Relaxed structures from a DFT study of an O vacancy near the interface of SiO2 on Si0.75Ge0.25(110) strained to Si

They can include metastable forms and reference structures, such as a clean host or a free molecule. Learned potentials proposed many of the starting structures, and made any amorphous part.

A periodic cell (Ge24H6O72Si128), relaxed in r2SCAN:
230
Lattice="10.8886 0 0 0 11.5491 0 -0.1192 0.8476 31.2664" pbc="T T T"
Si 1.498 4.039 0.455
Si 1.524 0.292 0.58
Si 7.976 2.126 0.567
Si 2.861 5.987 0.631
Si 7.996 6.04 0.604
Si 1.477 7.865 0.635
Si 2.933 2.174 0.711
Si 2.747 9.845 0.678
Si 6.665 0.188 0.816
Si 6.715 4.095 0.797
Si 6.746 8.003 0.81
Si 8.107 9.91 0.781
Si 9.515 2.175 2.417
Si 0.043 4.09 2.407
Si 9.52 5.997 2.441
Si 0.033 0.282 2.474
Ge 0.039 7.925 2.56
Si 9.566 9.902 2.601
Si 5.372 0.232 2.747
Si 4.061 2.162 2.744
Si 4.036 6.014 2.671
Si 4.013 9.884 2.666
Ge 5.427 4.097 2.772
Ge 5.412 7.965 2.756
Si 8.179 2.178 4.435
Si 1.259 0.256 4.518
Si 1.303 4.141 4.455
Si 8.22 6.026 4.472
Si 6.799 0.276 4.593
Ge 2.636 2.184 4.614
Si 6.871 4.113 4.633
Si 2.69 6.028 4.578
Si 1.323 7.928 4.597
Si 6.837 7.927 4.643
Ge 2.669 9.888 4.614
Ge 8.2 9.888 4.58
Si 9.512 6.08 6.449
Si -0.021 0.238 6.489
Si 5.474 0.252 6.544
Ge 9.481 2.163 6.457
Ge -0.002 4.143 6.468
Si 5.487 4.137 6.538
Si 4.096 6.035 6.489
Si -0.008 7.973 6.537
Ge 4.09 2.202 6.572
Si 5.451 7.964 6.552
Si 4.097 9.893 6.55
Si 9.525 9.883 6.564
Ge 8.14 6.064 8.414
Ge 1.356 0.27 8.46
Si 6.803 0.269 8.482
Si 2.716 2.223 8.52
Si 8.141 2.192 8.452
Si 1.347 4.109 8.465
Si 6.787 4.105 8.483
Ge 2.732 6.053 8.463
Si 1.35 7.999 8.472
Si 6.761 8.008 8.513
Si 2.753 9.877 8.495
Si 8.16 9.901 8.489
Si -0.022 0.283 10.433
Si 9.499 2.199 10.385
Si 0.001 4.098 10.401
Si 4.087 6.097 10.428
Ge 9.553 6.074 10.398
Si 0.03 8.032 10.432
Si 9.523 9.912 10.414
Ge 5.419 11.827 10.446
Si 4.022 2.214 10.463
Ge 5.431 4.137 10.457
Si 5.443 7.999 10.474
Si 4.046 9.875 10.473
Si 8.144 2.213 12.318
Si 2.689 2.209 12.399
Si 1.326 4.124 12.352
Si 6.793 4.117 12.42
Ge 2.687 6.086 12.358
Ge 8.149 6.076 12.393
Si 1.316 8.043 12.415
Si 6.753 8.015 12.439
Si 2.718 9.922 12.431
Ge 8.175 9.921 12.396
Si 1.352 11.826 12.362
Si 6.785 11.855 12.412
Si 4.066 2.203 14.315
Ge 9.528 2.246 14.253
Si 5.434 4.105 14.345
Si 0.018 4.183 14.305
Ge 4.106 6.099 14.346
Si 9.536 6.099 14.328
Si 5.427 11.855 14.343
Si -0.014 8.015 14.373
Si 5.431 8.067 14.402
Si 9.491 9.897 14.396
Si 4.036 9.953 14.416
Ge 0.028 11.811 14.359
Si 1.471 4.135 16.165
Ge 8.072 6.101 16.217
Si 2.799 2.206 16.284
Ge 8.201 2.23 16.267
Si 6.744 4.131 16.29
Si 2.741 6.073 16.291
Si 8.077 9.948 16.289
Si 6.751 11.865 16.291
Ge 1.322 8.018 16.389
Si 6.676 8.067 16.41
Si 2.731 9.972 16.431
Si 1.367 11.89 16.351
Si 0.186 4.239 18.069
Si 9.517 5.985 18.068
Si 4.13 2.235 18.25
Si 9.668 2.366 18.166
Si 4.038 6.035 18.244
Si 9.415 10.022 18.197
Si 5.463 4.163 18.279
Si 10.663 8.021 18.265
Si -0.03 11.862 18.268
Si 5.483 11.858 18.287
Si 5.267 8.013 18.404
Si 3.989 10.062 18.482
H 3.192 2.23 19.413
O 8.614 2.776 19.367
O 8.619 5.537 19.385
O 1.025 4.388 19.497
O 6.405 4.159 19.646
O 3.104 6.006 19.601
O 8.57 10.187 19.612
O 6.488 11.82 19.6
O 0.829 11.654 19.657
O 6.125 7.742 19.808
O 3.115 10.406 19.861
Si 7.993 4.154 19.958
Si 1.886 5.381 20.45
Si 0.266 7.98 20.545
Si 7.475 10.937 20.531
Si 1.72 10.738 20.656
O 0.999 6.604 21.023
O 1.065 9.308 21.023
H 9.83 8.012 21.195
Si 6.129 8.255 21.336
O 6.671 9.78 21.334
O 8.377 4.11 21.504
O 8.152 11.932 21.621
O 2.433 4.547 21.708
O 4.643 8.269 22.002
O 1.765 11.545 22.056
O 7.002 7.263 22.293
O 4.878 3.951 22.553
O 2.933 2.145 22.693
Si 3.279 3.719 22.776
O 6.604 2.052 23
Si 8.721 4.636 22.972
O 9.194 6.195 23.011
Si 7.701 0.879 23.101
Si 1.939 1.024 23.302
Si 8.113 7.314 23.487
Si 6.046 3.45 23.571
O 9.912 3.76 23.607
Si 4.453 8.358 23.61
O 8.421 8.909 23.677
O 7.301 4.458 23.757
O 6.984 11.196 23.827
O 0.614 1.734 23.945
O 8.941 1.35 24.019
O 3.206 9.293 23.988
O 4.141 6.873 24.206
O 2.922 4.143 24.308
O 5.824 8.94 24.262
Si 7.223 9.738 24.436
Si 10.106 2.389 24.472
O 2.62 11.768 24.536
H 0.375 9.13 24.835
O 0.768 10.004 24.872
O 5.338 3.305 25.029
O 7.837 6.873 25.042
Si 2.363 10.237 25.003
Si 3.903 3.831 25.569
Si 3.645 6.708 25.746
O 2.042 6.974 25.845
O 7.586 9.941 25.998
O 10.323 7.127 26.088
O 9.083 4.857 26.258
O 4.034 5.253 26.342
Si 8.837 6.457 26.251
H 6.654 0.726 26.508
O 3.276 2.679 26.493
O 2.859 9.988 26.531
O 4.42 7.856 26.565
Si 9.505 3.356 26.745
Si 0.829 7.004 26.911
Si 6.76 10.911 27.02
O 5.3 10.292 27.228
Si 4.084 9.261 27.294
O 8.19 2.752 27.526
O 8.186 7.008 27.618
O 1.425 1.242 27.749
O 0.914 5.706 27.841
Si 2.689 2.232 27.917
O 1.005 8.254 27.904
O 10.572 3.484 27.986
O 7.489 10.906 28.464
O 9.901 12.005 28.506
O 2.204 3.568 28.701
Si 0.805 4.381 28.734
O 9.679 9.411 28.696
O 3.794 1.445 28.8
O 3.865 8.832 28.843
Si 7.522 3.303 28.905
O 7.423 4.903 28.858
Si 0.575 12.084 28.928
O 6 2.776 29.017
Si 7.46 6.501 28.962
O 5.951 7.096 29.055
Si 0.349 9.148 29.057
O 1.125 10.571 29.116
Si 8.956 10.81 29.08
Si 4.797 7.939 29.829
Si 4.857 2.028 29.87
O 8.369 2.877 30.24
O 0.698 1.307 30.348
O 0.518 4.765 30.289
O 8.348 6.925 30.265
O 0.455 8.493 30.528
O 3.818 6.929 30.636
O 8.914 10.91 30.688
O 5.554 0.866 30.751
O 5.549 8.961 30.829
H 3.58 10.704 30.81
O 4.049 3.019 30.866
H 5.625 5.003 30.945

A periodic cell (Ge24H6O72Si128, charge +2), relaxed in r2SCAN:
230
Lattice="10.8886 0 0 0 11.5491 0 -0.1192 0.8476 31.2664" pbc="T T T"
Si 1.435 0.368 0.65
Si 1.461 7.954 0.647
Si 1.466 4.192 0.659
Si 2.854 6.089 0.733
Si 7.963 6.097 0.698
Si 2.706 9.942 0.713
Si 7.868 2.164 0.811
Si 6.688 8.045 0.824
Si 8.014 9.97 0.82
Si 6.548 0.242 0.907
Si 2.785 2.269 0.884
Si 6.673 4.165 0.912
Si 10.858 0.307 2.539
Si 9.494 2.22 2.533
Si 10.866 4.162 2.527
Si 9.48 6.066 2.516
Ge -0.004 7.992 2.565
Si 9.487 9.945 2.637
Si 3.938 9.922 2.718
Si 5.279 0.262 2.826
Si 3.997 2.207 2.847
Si 4.007 6.095 2.753
Ge 5.375 8.032 2.785
Ge 5.346 4.153 2.851
Si 8.131 2.211 4.511
Si 1.265 4.182 4.538
Si 8.167 6.073 4.524
Si 1.215 0.279 4.569
Si 6.758 0.305 4.635
Si 2.638 6.074 4.634
Si 1.263 7.965 4.623
Ge 8.158 9.922 4.628
Ge 2.576 2.215 4.702
Si 6.833 4.151 4.677
Si 6.795 7.974 4.676
Ge 2.613 9.91 4.665
Si 10.829 0.254 6.532
Ge 9.45 2.181 6.513
Ge 10.843 4.165 6.529
Si 4.062 6.057 6.525
Si 9.472 6.1 6.49
Si 5.438 0.266 6.578
Ge 4.062 2.217 6.624
Si 5.448 4.157 6.574
Si 5.413 7.983 6.579
Si 10.836 7.989 6.565
Si 4.064 9.908 6.576
Si 9.492 9.901 6.599
Ge 8.107 6.065 8.444
Ge 1.334 0.271 8.485
Si 6.781 0.268 8.501
Si 8.11 2.193 8.493
Si 1.325 4.111 8.5
Si 6.762 4.106 8.506
Ge 2.703 6.054 8.49
Si 1.325 7.998 8.484
Si 6.738 8.009 8.527
Si 2.722 9.877 8.506
Si 8.132 9.9 8.514
Si 2.687 2.223 8.555
Si 9.487 2.184 10.41
Si -0.017 4.082 10.425
Si 4.074 6.08 10.437
Ge 9.541 6.056 10.408
Si 0.011 8.013 10.439
Si 9.512 9.895 10.421
Si -0.04 11.816 10.45
Si 4.01 2.196 10.478
Ge 5.409 4.119 10.469
Si 5.423 7.982 10.477
Si 4.033 9.859 10.46
Ge 5.4 11.81 10.451
Si 8.137 2.182 12.339
Si 2.684 2.175 12.404
Si 1.327 4.088 12.358
Si 6.787 4.082 12.415
Ge 8.136 6.039 12.389
Ge 2.68 6.052 12.357
Si 1.313 8.006 12.408
Si 6.753 7.979 12.423
Si 2.708 9.888 12.399
Ge 8.165 9.887 12.39
Si 1.349 11.796 12.363
Si 6.784 11.824 12.397
Si 4.07 2.154 14.306
Ge 9.531 2.201 14.272
Si 0.02 4.133 14.301
Si 5.438 4.053 14.334
Ge 4.116 6.047 14.326
Si 9.543 6.038 14.304
Si 4.053 9.899 14.344
Si 5.433 11.809 14.314
Si -0.023 7.957 14.353
Si 5.444 8.011 14.378
Si 9.502 9.848 14.37
Ge 0.023 11.765 14.352
Si 1.472 4.081 16.156
Ge 8.115 6.019 16.204
Si 6.78 11.803 16.24
Si 2.784 2.147 16.256
Ge 8.221 2.17 16.301
Si 6.76 4.066 16.269
Si 2.751 6.01 16.258
Si 2.72 9.889 16.3
Si 8.111 9.888 16.261
Si 1.373 11.821 16.333
Ge 1.322 7.941 16.353
Si 6.745 7.984 16.351
Si 0.219 4.173 18.08
Si 9.546 5.918 18.071
Si 4.115 2.144 18.202
Si 9.706 2.297 18.206
Si 5.46 4.062 18.23
Si 4.072 5.957 18.184
Si 4.053 9.888 18.239
Si 9.443 9.945 18.173
Si 5.444 11.76 18.161
Si 5.35 7.897 18.293
Si 10.702 7.95 18.265
Si 0.01 11.779 18.277
H 3.206 2.125 19.39
O 8.633 5.483 19.396
O 8.726 2.728 19.486
O 1.077 4.313 19.513
O 3.136 6.001 19.548
O 6.41 11.7 19.508
O 6.42 4.042 19.594
O 3.125 10.058 19.602
O 8.541 10.084 19.566
O 0.91 11.548 19.66
O 6.144 7.689 19.759
Si 7.99 4.103 19.938
Si 1.964 5.33 20.414
Si 7.411 10.839 20.414
Si 0.326 7.894 20.545
Si 1.873 10.538 20.485
O 1.061 6.517 21.046
O 1.109 9.233 21.053
H 9.896 7.924 21.212
Si 6.121 8.198 21.277
O 6.656 9.726 21.321
O 8.24 4.135 21.536
O 8.048 11.909 21.47
O 2.604 4.482 21.638
O 2.364 11.361 21.794
O 4.642 8.214 21.956
O 7.018 7.225 22.258
O 3.405 2.096 22.488
O 5.093 4.093 22.639
Si 3.508 3.71 22.691
Si 2.411 0.92 22.925
Si 8.743 4.659 22.94
Si 7.687 0.83 22.952
O 0.905 1.657 23.063
O 6.676 2.056 23.078
O 9.22 6.195 23.068
Si 10.377 2.212 23.29
O 10.099 3.755 23.32
Si 8.114 7.34 23.444
O 9.168 1.275 23.576
Si 4.442 8.366 23.552
O 8.439 8.925 23.633
Si 6.167 3.462 23.685
O 7.507 4.352 23.942
O 3.217 9.332 23.934
O 7.102 11.219 23.854
O 2.979 3.973 24.213
O 4.081 6.897 24.161
O 5.82 8.97 24.191
Si 7.234 9.724 24.414
O 2.729 11.847 24.38
H 0.363 9.355 24.77
O 0.811 10.204 24.765
Si 2.416 10.33 24.923
O 7.777 6.956 25.016
O 5.385 3.311 25.104
Si 3.896 3.812 25.549
Si 3.577 6.737 25.695
O 1.972 7.002 25.827
O 7.573 9.886 25.987
O 10.257 7.292 26.087
O 3.96 5.269 26.256
Si 8.766 6.678 26.253
O 8.979 5.042 26.369
O 3.233 2.734 26.535
O 4.369 7.877 26.507
O 2.887 10.073 26.457
H 6.691 12.239 26.472
Si 0.782 7.166 26.905
Si 6.766 10.88 27.01
O 5.298 10.285 27.212
Si 4.062 9.279 27.257
O 8.103 7.156 27.648
Si 8.93 4.142 27.67
O 1.255 1.462 27.785
O 8.006 2.817 27.752
O 1.011 8.466 27.811
O 0.765 5.928 27.919
Si 2.557 2.4 27.953
O 10.305 3.854 28.4
O 7.462 10.893 28.462
O 9.809 12.104 28.578
O 2.071 3.779 28.657
O 9.688 9.495 28.733
O 7.747 4.915 28.769
O 3.857 8.799 28.797
O 3.616 1.611 28.896
Si 0.75 4.662 28.903
Si 7.454 6.608 29.015
Si 0.379 9.287 29.044
Si 0.483 12.23 28.98
O 5.701 3.119 29.134
Si 7.269 3.267 29.15
O 5.887 6.957 29.09
O 1.105 10.736 29.103
Si 8.912 10.864 29.129
Si 4.75 7.913 29.833
Si 4.64 2.202 29.995
O 8.312 6.957 30.321
O 0.624 1.428 30.407
O 8.137 2.863 30.418
O 0.56 5.041 30.444
O 0.543 8.568 30.472
O 3.762 6.958 30.677
O 8.826 10.966 30.727
O 5.494 1.081 30.771
O 5.568 8.941 30.765
H 3.554 10.803 30.851
O 3.852 3.179 30.982
H 5.691 5.014 30.962

A periodic cell (Ge24H6O72Si128, charge +2), relaxed in r2SCAN:
230
Lattice="10.8886 0 0 0 11.5491 0 -0.1192 0.8476 31.2664" pbc="T T T"
Si 1.497 4.032 0.434
Si 7.983 2.117 0.548
Si 1.529 0.288 0.556
Si 2.868 5.975 0.615
Si 8.001 6.036 0.59
Si 1.479 7.86 0.616
Si 2.942 2.168 0.692
Si 2.754 9.836 0.657
Si 6.662 0.186 0.805
Si 6.72 4.092 0.783
Si 6.746 8.003 0.795
Si 8.114 9.907 0.763
Si 9.517 2.172 2.402
Si 0.05 4.08 2.391
Si 9.523 5.996 2.431
Si 0.043 0.271 2.459
Ge 0.047 7.916 2.547
Si 9.568 9.901 2.588
Si 5.376 0.221 2.741
Si 4.06 2.163 2.733
Si 4.038 6.014 2.66
Ge 5.421 7.955 2.749
Si 4.009 9.883 2.652
Ge 5.438 4.086 2.759
Si 8.185 2.167 4.416
Si 1.302 4.144 4.438
Si 1.259 0.257 4.504
Si 8.227 6.017 4.458
Si 6.797 0.276 4.587
Ge 2.643 2.173 4.607
Si 6.871 4.115 4.628
Si 2.698 6.019 4.567
Si 1.321 7.929 4.586
Si 6.836 7.929 4.641
Ge 2.679 9.874 4.608
Ge 8.209 9.878 4.568
Ge 9.478 2.167 6.444
Si 9.511 6.084 6.441
Si -0.013 0.224 6.48
Si 5.48 0.242 6.54
Ge 0.006 4.129 6.455
Si 5.491 4.128 6.531
Si 4.092 6.037 6.485
Si 0 7.962 6.531
Ge 4.087 2.204 6.566
Si 5.457 7.954 6.551
Si 4.094 9.895 6.55
Si 9.522 9.884 6.559
Si 8.149 2.182 8.446
Ge 8.149 6.053 8.407
Ge 1.347 0.277 8.459
Si 6.799 0.273 8.481
Si 2.722 2.214 8.516
Si 1.341 4.115 8.461
Si 6.786 4.109 8.478
Ge 2.736 6.044 8.459
Si 1.343 8.004 8.476
Si 6.76 8.014 8.516
Si 2.754 9.87 8.495
Si 8.167 9.892 8.489
Si 9.494 2.204 10.385
Si 0.004 4.09 10.4
Si 4.081 6.104 10.431
Ge 9.547 6.08 10.403
Si 0.032 8.024 10.438
Si 9.516 9.918 10.423
Si -0.019 11.824 10.439
Ge 5.424 11.818 10.45
Si 4.017 2.22 10.466
Ge 5.436 4.128 10.455
Si 5.446 7.993 10.477
Si 4.035 9.884 10.48
Si 8.144 2.21 12.32
Si 2.692 2.204 12.406
Si 1.321 4.13 12.355
Si 6.785 4.126 12.428
Ge 2.691 6.08 12.362
Ge 8.148 6.073 12.394
Si 1.312 8.047 12.426
Si 6.746 8.024 12.447
Si 2.718 9.918 12.444
Ge 8.173 9.918 12.404
Si 1.344 11.834 12.372
Si 6.775 11.866 12.423
Si 4.058 2.209 14.328
Ge 9.517 2.256 14.26
Si 0.016 4.182 14.308
Si 9.527 6.106 14.335
Si 5.432 4.101 14.356
Ge 4.099 6.105 14.357
Si -0.014 8.012 14.381
Si 5.432 8.064 14.412
Si 9.484 9.905 14.41
Si 4.028 9.958 14.433
Ge 0.026 11.811 14.372
Si 5.424 11.852 14.357
Si 1.46 4.143 16.172
Ge 8.065 6.1 16.22
Si 2.795 2.209 16.299
Ge 8.198 2.23 16.276
Si 6.732 4.138 16.304
Si 2.735 6.074 16.299
Si 8.074 9.947 16.3
Si 6.745 11.871 16.303
Ge 1.312 8.026 16.405
Si 6.668 8.072 16.423
Si 2.727 9.974 16.444
Si 1.361 11.898 16.362
Si 0.18 4.242 18.084
Si 9.509 5.993 18.077
Si 9.66 2.372 18.18
Si 9.41 10.025 18.213
Si 4.121 2.237 18.267
Si 5.453 4.166 18.301
Si 4.028 6.043 18.258
Si 10.657 8.021 18.279
Si -0.035 11.865 18.284
Si 5.481 11.86 18.303
Si 5.263 8.016 18.421
Si 3.983 10.067 18.499
H 3.174 2.222 19.421
O 8.589 2.784 19.358
O 8.599 5.543 19.375
O 1.023 4.395 19.5
O 3.085 6.023 19.6
O 8.562 10.185 19.616
O 6.496 11.828 19.599
O 6.393 4.169 19.661
O 0.831 11.658 19.661
O 6.125 7.748 19.81
O 3.107 10.41 19.867
Si 7.983 4.162 19.972
Si 1.881 5.386 20.467
Si 7.473 10.941 20.545
Si 0.256 7.983 20.569
Si 1.716 10.745 20.673
O 0.985 6.604 21.031
O 1.058 9.313 21.024
H 9.812 8.02 21.195
Si 6.125 8.258 21.347
O 6.658 9.787 21.332
O 8.398 4.118 21.503
O 8.159 11.935 21.622
O 2.441 4.55 21.709
O 4.636 8.268 21.999
O 1.763 11.551 22.064
O 7.006 7.266 22.29
O 4.885 3.955 22.551
O 2.939 2.147 22.687
Si 3.288 3.72 22.781
O 6.616 2.061 22.991
Si 8.732 4.644 22.978
O 9.199 6.205 23.01
Si 7.708 0.886 23.106
Si 1.948 1.032 23.312
Si 8.115 7.32 23.489
Si 6.054 3.455 23.569
O 9.922 3.768 23.608
Si 4.448 8.36 23.611
O 8.418 8.916 23.678
O 7.307 4.466 23.75
O 6.987 11.204 23.827
O 8.952 1.354 24.017
O 0.625 1.744 23.953
O 3.197 9.291 23.987
O 4.147 6.874 24.206
O 2.93 4.143 24.311
O 5.82 8.948 24.253
Si 7.219 9.745 24.437
Si 10.115 2.394 24.47
O 2.631 11.771 24.538
H 0.364 9.151 24.835
O 0.765 10.021 24.871
O 5.349 3.307 25.027
O 7.837 6.875 25.042
Si 2.361 10.241 25.001
Si 3.916 3.834 25.57
Si 3.654 6.707 25.746
O 2.05 6.969 25.845
O 7.573 9.944 26.002
O 10.328 7.123 26.083
Si 8.843 6.456 26.243
O 9.083 4.856 26.258
O 4.046 5.253 26.346
H 6.641 0.732 26.513
O 3.289 2.682 26.497
O 2.854 9.987 26.531
O 4.426 7.857 26.566
Si 9.51 3.354 26.731
Si 0.835 7 26.903
Si 6.749 10.915 27.021
Si 4.079 9.261 27.29
O 5.293 10.295 27.25
O 8.196 2.749 27.519
O 8.194 7.006 27.615
O 1.433 1.234 27.743
O 0.92 5.707 27.845
Si 2.694 2.23 27.91
O 1.005 8.251 27.9
O 10.575 3.477 27.979
O 7.484 10.912 28.466
O 9.905 12.002 28.495
O 2.204 3.557 28.71
Si 0.807 4.375 28.721
O 9.675 9.406 28.703
O 3.792 1.44 28.805
O 3.856 8.824 28.843
Si 7.533 3.3 28.893
O 7.433 4.9 28.878
Si 0.577 12.077 28.913
O 6.013 2.769 29.022
Si 7.467 6.499 28.951
Si 0.347 9.142 29.047
O 5.958 7.09 29.058
O 1.123 10.565 29.129
Si 8.955 10.812 29.066
Si 4.797 7.931 29.812
Si 4.864 2.022 29.859
O 8.38 2.869 30.234
O 0.695 1.301 30.341
O 0.514 4.754 30.284
O 8.352 6.933 30.261
O 0.456 8.479 30.523
O 3.826 6.917 30.633
O 8.918 10.924 30.682
O 5.549 0.857 30.752
O 5.54 8.95 30.831
H 3.599 10.703 30.801
O 4.068 3.017 30.869
H 5.619 4.993 30.941

A periodic cell (Ge24H6O72Si128, charge +1, net moment 1 μB), relaxed in r2SCAN:
230
Lattice="10.8886 0 0 0 11.5491 0 -0.1192 0.8476 31.2664" pbc="T T T"
Si 1.454 0.356 0.649
Si 1.464 4.171 0.642
Si 1.468 7.938 0.628
Si 2.853 6.066 0.735
Si 7.968 6.083 0.69
Si 2.715 9.925 0.711
Si 7.875 2.153 0.813
Si 6.694 8.032 0.814
Si 8.018 9.962 0.804
Si 6.551 0.233 0.908
Si 2.798 2.26 0.885
Si 6.678 4.153 0.918
Si 10.863 0.295 2.533
Si 9.496 2.208 2.536
Si 10.867 4.15 2.519
Si 9.483 6.056 2.511
Ge 0.003 7.981 2.553
Si 9.489 9.933 2.627
Si 3.941 9.91 2.719
Si 5.281 0.253 2.828
Si 4.003 6.086 2.759
Ge 5.379 8.02 2.778
Si 4.002 2.2 2.852
Ge 5.348 4.147 2.854
Si 8.131 2.203 4.512
Si 1.263 4.175 4.533
Si 8.169 6.066 4.52
Si 1.213 0.271 4.568
Si 6.757 0.297 4.635
Si 2.635 6.068 4.638
Si 1.26 7.958 4.619
Ge 8.159 9.914 4.621
Ge 2.574 2.208 4.702
Si 6.833 4.145 4.68
Si 6.793 7.966 4.673
Ge 2.614 9.902 4.665
Si 10.826 0.249 6.531
Ge 9.446 2.176 6.515
Ge 10.84 4.161 6.526
Si 4.057 6.052 6.529
Si 9.468 6.096 6.489
Si 5.434 0.261 6.579
Ge 4.057 2.212 6.625
Si 5.445 4.153 6.575
Si 5.41 7.979 6.578
Si 10.833 7.986 6.563
Si 4.059 9.903 6.579
Si 9.487 9.896 6.597
Ge 8.101 6.063 8.443
Ge 1.326 0.269 8.488
Si 6.774 0.266 8.503
Si 8.104 2.191 8.495
Si 1.317 4.11 8.501
Si 6.755 4.104 8.509
Ge 2.696 6.053 8.493
Si 1.318 7.997 8.485
Si 6.731 8.007 8.529
Si 2.716 9.876 8.51
Si 8.126 9.899 8.513
Si 2.68 2.222 8.557
Si 9.477 2.185 10.415
Si -0.026 4.083 10.428
Si 4.063 6.081 10.441
Ge 9.53 6.058 10.411
Si 0.002 8.014 10.441
Si 9.501 9.896 10.423
Si 3.999 2.198 10.481
Ge 5.4 4.12 10.471
Si 5.413 7.984 10.48
Si 4.022 9.86 10.468
Ge 5.39 11.812 10.452
Si 10.84 11.817 10.454
Si 8.124 2.185 12.344
Si 2.673 2.179 12.408
Si 1.315 4.091 12.363
Si 6.772 4.085 12.419
Ge 8.121 6.043 12.391
Ge 2.67 6.055 12.363
Si 1.302 8.01 12.411
Si 6.737 7.984 12.43
Si 2.698 9.892 12.41
Ge 8.151 9.892 12.391
Si 1.337 11.8 12.37
Si 6.769 11.828 12.4
Si 4.053 2.159 14.314
Ge 9.514 2.205 14.278
Si 0.004 4.137 14.304
Si 5.425 4.059 14.341
Si 9.529 6.045 14.302
Ge 4.1 6.052 14.335
Si 5.419 11.815 14.319
Si -0.038 7.965 14.353
Si 5.427 8.019 14.389
Si 4.034 9.907 14.364
Si 9.487 9.856 14.37
Ge 0.01 11.772 14.359
Si 1.444 4.087 16.166
Ge 8.104 6.029 16.202
Si 6.767 11.81 16.243
Si 2.76 2.154 16.262
Ge 8.214 2.176 16.313
Si 6.752 4.073 16.272
Si 2.721 6.02 16.259
Si 2.696 9.901 16.324
Si 8.1 9.895 16.262
Ge 1.299 7.954 16.357
Si 6.73 7.994 16.36
Si 1.341 11.833 16.352
Si 0.202 4.183 18.104
Si 9.533 5.934 18.074
Si 4.099 2.156 18.203
Si 9.673 2.319 18.246
Si 5.434 4.082 18.223
Si 4.047 5.973 18.178
Si 9.421 9.949 18.185
Si 5.423 11.767 18.162
Si 5.33 7.908 18.307
Si 10.694 7.962 18.278
Si 4.027 9.902 18.272
Si -0.022 11.793 18.309
H 3.188 2.137 19.388
O 8.586 5.521 19.367
O 8.642 2.776 19.458
O 1.085 4.331 19.51
O 3.13 6.014 19.547
O 8.489 10.056 19.549
O 6.396 11.702 19.491
O 6.369 4.099 19.59
O 3.119 10.086 19.642
O 0.904 11.543 19.658
O 6.119 7.676 19.762
Si 7.939 4.155 19.954
Si 1.975 5.328 20.434
Si 7.384 10.84 20.42
Si 1.861 10.567 20.532
Si 0.331 7.895 20.562
O 1.076 6.524 21.054
O 1.095 9.245 21.073
H 9.892 7.914 21.208
Si 6.105 8.189 21.285
O 6.613 9.725 21.304
O 8.039 11.896 21.444
O 8.175 4.227 21.531
O 2.635 4.47 21.63
O 2.302 11.387 21.844
O 4.628 8.195 21.964
O 7.013 7.233 22.26
O 3.421 2.079 22.519
O 5.114 4.081 22.626
Si 3.532 3.69 22.697
Si 10.387 2.209 22.767
Si 7.779 0.864 22.947
Si 8.797 4.641 22.946
Si 2.362 0.957 22.998
O 6.699 2.05 23.043
O 9.225 6.208 23.073
O 0.94 1.687 23.265
O 10.118 3.758 23.255
Si 8.115 7.331 23.447
O 9.227 1.32 23.509
Si 4.458 8.358 23.565
O 8.445 8.919 23.626
Si 6.21 3.454 23.659
O 7.161 11.238 23.836
O 7.527 4.362 23.936
O 3.217 9.295 23.951
O 3.021 4.002 24.215
O 4.132 6.883 24.18
O 5.828 9.001 24.179
H 0.371 9.862 24.194
Si 7.252 9.75 24.395
O 2.773 11.796 24.402
O 7.765 6.963 25.023
O 0.863 9.981 25.009
Si 2.449 10.3 24.963
O 5.424 3.297 25.086
Si 3.945 3.804 25.534
Si 3.611 6.709 25.705
O 2.008 6.967 25.839
O 7.565 9.897 25.981
O 10.259 7.257 26.086
Si 8.767 6.663 26.24
O 4.011 5.249 26.274
O 8.959 5.025 26.356
H 6.566 12.212 26.447
O 3.288 2.722 26.528
O 4.399 7.847 26.529
O 2.954 10.075 26.494
Si 0.792 7.169 26.875
Si 6.755 10.874 27.008
Si 4.084 9.235 27.293
O 5.351 10.194 27.349
Si 8.952 4.107 27.636
O 8.111 7.141 27.648
O 1.298 1.451 27.783
O 8.025 2.787 27.76
O 1.019 8.462 27.8
Si 2.59 2.402 27.93
O 0.774 5.945 27.925
O 10.327 3.84 28.374
O 7.502 10.973 28.435
O 2.092 3.78 28.635
O 9.852 12.124 28.592
O 9.698 9.511 28.732
O 7.773 4.892 28.769
O 3.827 8.724 28.823
O 3.638 1.618 28.898
Si 0.767 4.66 28.872
Si 7.471 6.579 29.006
Si 0.39 9.284 29.024
Si 0.528 12.226 28.974
O 5.901 6.917 29.108
O 1.129 10.726 29.113
Si 8.938 10.892 29.115
O 5.731 3.119 29.159
Si 7.3 3.258 29.151
Si 4.757 7.867 29.841
Si 4.657 2.203 29.996
O 8.321 6.934 30.323
O 0.665 1.424 30.406
O 8.158 2.855 30.431
O 0.574 5.012 30.428
O 0.546 8.561 30.46
O 3.793 6.907 30.712
O 8.829 10.975 30.719
O 5.494 1.073 30.781
O 5.568 8.915 30.763
H 3.571 10.79 30.857
O 3.869 3.175 30.993
H 5.693 4.998 30.974
